Relaxed structures from a DFT study of GeH4 adsorbed on Si(100)-(2×1), with one Cl on each dimer atom

They can include metastable forms and reference structures, such as a clean host or a free molecule. Learned potentials proposed many of the starting structures, and made any amorphous part.

A slab (Cl8GeH20Si56), relaxed in r2SCAN+rVV10 with the first 32 atoms held:
85
Lattice="10.8715 0 0 0 10.8715 0 0 0 28" pbc="T T F"
H 0.805 0.805 5.004
H 6.24 0.804 5
H 1.913 1.913 5.004
H 7.35 1.914 5
H 3.523 3.523 5.004
H 8.958 3.522 5
H 4.63 4.63 5.004
H 10.068 4.632 5
H 0.804 6.24 5
H 6.241 6.241 5.004
H 7.348 7.348 5.004
H 1.914 7.35 5
H 3.522 8.958 5
H 8.959 8.959 5.004
H 4.632 10.068 5
H 10.066 10.066 5.004
Si 0 0 5.927
Si 5.436 0 5.927
Si 2.718 2.718 5.927
Si 8.154 2.718 5.927
Si 0 5.436 5.927
Si 5.436 5.436 5.927
Si 2.718 8.154 5.927
Si 8.154 8.154 5.927
Si 4.077 1.359 7.286
Si 9.513 1.359 7.286
Si 1.359 4.077 7.286
Si 6.795 4.077 7.286
Si 4.077 6.795 7.286
Si 9.513 6.795 7.286
Si 1.359 9.513 7.286
Si 6.795 9.513 7.286
Si 8.132 0.022 8.643
Si 5.457 2.697 8.643
Si 10.85 2.74 8.643
Si 8.176 5.414 8.643
Si 2.696 5.458 8.643
Si 0.022 8.132 8.643
Si 5.415 8.175 8.643
Si 2.74 10.85 8.643
Si 1.36 1.36 9.922
Si 4.077 4.078 9.924
Si 6.795 6.795 9.923
Si 9.513 9.513 9.922
Si 6.795 1.36 10.077
Si 9.513 4.078 10.077
Si 1.359 6.795 10.078
Si 4.078 9.513 10.077
Si 0.001 0.001 11.243
Si 2.718 2.719 11.245
Si 5.436 5.437 11.247
Si 8.155 8.154 11.245
Si 5.437 0.001 11.474
Si 8.154 2.719 11.475
Si 0 5.436 11.475
Si 2.719 8.154 11.474
Si 9.58 1.295 12.724
Si 4.013 1.426 12.724
Si 1.425 4.013 12.726
Si 6.73 4.144 12.727
Si 4.143 6.731 12.728
Si 9.447 6.861 12.727
Si 6.862 9.448 12.725
Si 1.294 9.579 12.723
Si 2.215 0.505 13.934
Si 0.504 2.216 13.939
Si 4.933 3.222 13.939
Si 3.222 4.934 13.94
Si 7.65 5.941 13.942
Si 5.94 7.654 13.941
Si 10.37 8.658 13.938
Si 8.66 10.369 13.936
Cl 2.71 0.004 15.87
Cl 0.011 2.708 15.875
Cl 5.425 2.717 15.873
Cl 2.729 5.429 15.877
Cl 8.145 5.443 15.877
Cl 5.443 8.164 15.874
Cl 10.867 8.163 15.873
Cl 8.166 10.866 15.871
H 6.051 0.302 18.027
H 4.11 9.745 18.615
H 3.934 1.345 18.797
Ge 4.861 0.151 18.961
H 5.349 0.076 20.399

A slab (Cl8GeH20Si56), relaxed in r2SCAN+rVV10 with the first 32 atoms held:
85
Lattice="10.8715 0 0 0 10.8715 0 0 0 28" pbc="T T F"
H 0.805 0.805 5.004
H 6.24 0.804 5
H 1.913 1.913 5.004
H 7.35 1.914 5
H 3.523 3.523 5.004
H 8.958 3.522 5
H 4.63 4.63 5.004
H 10.068 4.632 5
H 0.804 6.24 5
H 6.241 6.241 5.004
H 7.348 7.348 5.004
H 1.914 7.35 5
H 3.522 8.958 5
H 8.959 8.959 5.004
H 4.632 10.068 5
H 10.066 10.066 5.004
Si 0 0 5.927
Si 5.436 0 5.927
Si 2.718 2.718 5.927
Si 8.154 2.718 5.927
Si 0 5.436 5.927
Si 5.436 5.436 5.927
Si 2.718 8.154 5.927
Si 8.154 8.154 5.927
Si 4.077 1.359 7.286
Si 9.513 1.359 7.286
Si 1.359 4.077 7.286
Si 6.795 4.077 7.286
Si 4.077 6.795 7.286
Si 9.513 6.795 7.286
Si 1.359 9.513 7.286
Si 6.795 9.513 7.286
Si 8.132 0.022 8.643
Si 5.458 2.696 8.643
Si 10.85 2.74 8.643
Si 8.176 5.414 8.643
Si 2.696 5.458 8.643
Si 0.022 8.132 8.643
Si 5.414 8.176 8.643
Si 2.74 10.85 8.643
Si 1.359 1.359 9.923
Si 4.077 4.077 9.923
Si 6.795 6.795 9.922
Si 9.513 9.513 9.922
Si 6.795 1.359 10.077
Si 9.513 4.077 10.077
Si 1.359 6.795 10.077
Si 4.077 9.513 10.077
Si 0 0.001 11.245
Si 2.718 2.719 11.245
Si 5.437 5.436 11.244
Si 8.154 8.154 11.243
Si 5.436 0 11.473
Si 8.154 2.718 11.474
Si 0 5.436 11.474
Si 2.718 8.154 11.474
Si 9.578 1.294 12.726
Si 4.011 1.425 12.724
Si 1.425 4.012 12.726
Si 6.729 4.142 12.725
Si 4.143 6.729 12.725
Si 9.447 6.86 12.724
Si 6.861 9.447 12.724
Si 1.293 9.578 12.725
Si 2.215 0.504 13.937
Si 0.504 2.214 13.939
Si 4.933 3.22 13.939
Si 3.222 4.932 13.939
Si 7.651 5.939 13.937
Si 5.941 7.649 13.936
Si 10.367 8.658 13.937
Si 8.656 10.368 13.937
Cl 2.716 0.005 15.871
Cl 0.009 2.71 15.875
Cl 5.427 2.722 15.874
Cl 2.732 5.432 15.874
Cl 8.146 5.443 15.873
Cl 5.451 8.153 15.872
Cl 10.861 8.163 15.873
Cl 8.159 10.863 15.873
H 2.452 8.044 17.709
H 4.206 9.557 18.592
Ge 3.289 8.391 18.93
H 4.128 7.188 19.328
H 2.375 8.784 20.08

A slab (Cl8GeH20Si56), relaxed in r2SCAN+rVV10 with the first 32 atoms held:
85
Lattice="10.8715 0 0 0 10.8715 0 0 0 28" pbc="T T F"
H 0.805 0.805 5.004
H 6.24 0.804 5
H 1.913 1.913 5.004
H 7.35 1.914 5
H 3.523 3.523 5.004
H 8.958 3.522 5
H 4.63 4.63 5.004
H 10.068 4.632 5
H 0.804 6.24 5
H 6.241 6.241 5.004
H 7.348 7.348 5.004
H 1.914 7.35 5
H 3.522 8.958 5
H 8.959 8.959 5.004
H 4.632 10.068 5
H 10.066 10.066 5.004
Si 0 0 5.927
Si 5.436 0 5.927
Si 2.718 2.718 5.927
Si 8.154 2.718 5.927
Si 0 5.436 5.927
Si 5.436 5.436 5.927
Si 2.718 8.154 5.927
Si 8.154 8.154 5.927
Si 4.077 1.359 7.286
Si 9.513 1.359 7.286
Si 1.359 4.077 7.286
Si 6.795 4.077 7.286
Si 4.077 6.795 7.286
Si 9.513 6.795 7.286
Si 1.359 9.513 7.286
Si 6.795 9.513 7.286
Si 8.132 0.022 8.643
Si 5.458 2.696 8.643
Si 10.85 2.74 8.643
Si 8.176 5.414 8.642
Si 2.696 5.458 8.643
Si 0.022 8.132 8.643
Si 5.414 8.176 8.643
Si 2.74 10.85 8.643
Si 1.359 1.359 9.922
Si 4.077 4.077 9.922
Si 6.795 6.795 9.922
Si 9.513 9.514 9.922
Si 6.795 1.359 10.078
Si 9.512 4.077 10.077
Si 1.36 6.795 10.077
Si 4.077 9.513 10.077
Si 0 0.001 11.245
Si 2.718 2.717 11.243
Si 5.437 5.436 11.244
Si 8.153 8.155 11.244
Si 5.436 0 11.474
Si 8.154 2.718 11.474
Si 0 5.436 11.472
Si 2.718 8.155 11.473
Si 9.578 1.294 12.726
Si 4.011 1.425 12.725
Si 1.423 4.011 12.722
Si 6.729 4.143 12.725
Si 4.144 6.73 12.723
Si 9.448 6.861 12.723
Si 6.86 9.447 12.726
Si 1.294 9.579 12.725
Si 2.215 0.503 13.938
Si 0.504 2.215 13.939
Si 4.931 3.223 13.938
Si 3.22 4.933 13.932
Si 7.652 5.939 13.937
Si 5.94 7.649 13.939
Si 10.368 8.657 13.938
Si 8.657 10.368 13.938
Cl 2.713 0.007 15.873
Cl 0.011 2.711 15.874
Cl 5.421 2.729 15.876
Cl 2.711 5.435 15.864
Cl 8.16 5.44 15.868
Cl 5.439 8.144 15.874
Cl 10.865 8.161 15.873
Cl 8.159 10.866 15.873
H 5.758 5.431 17.931
H 3.813 6.698 18.808
H 3.819 4.217 18.896
Ge 4.681 5.464 19.002
H 5.329 5.516 20.378
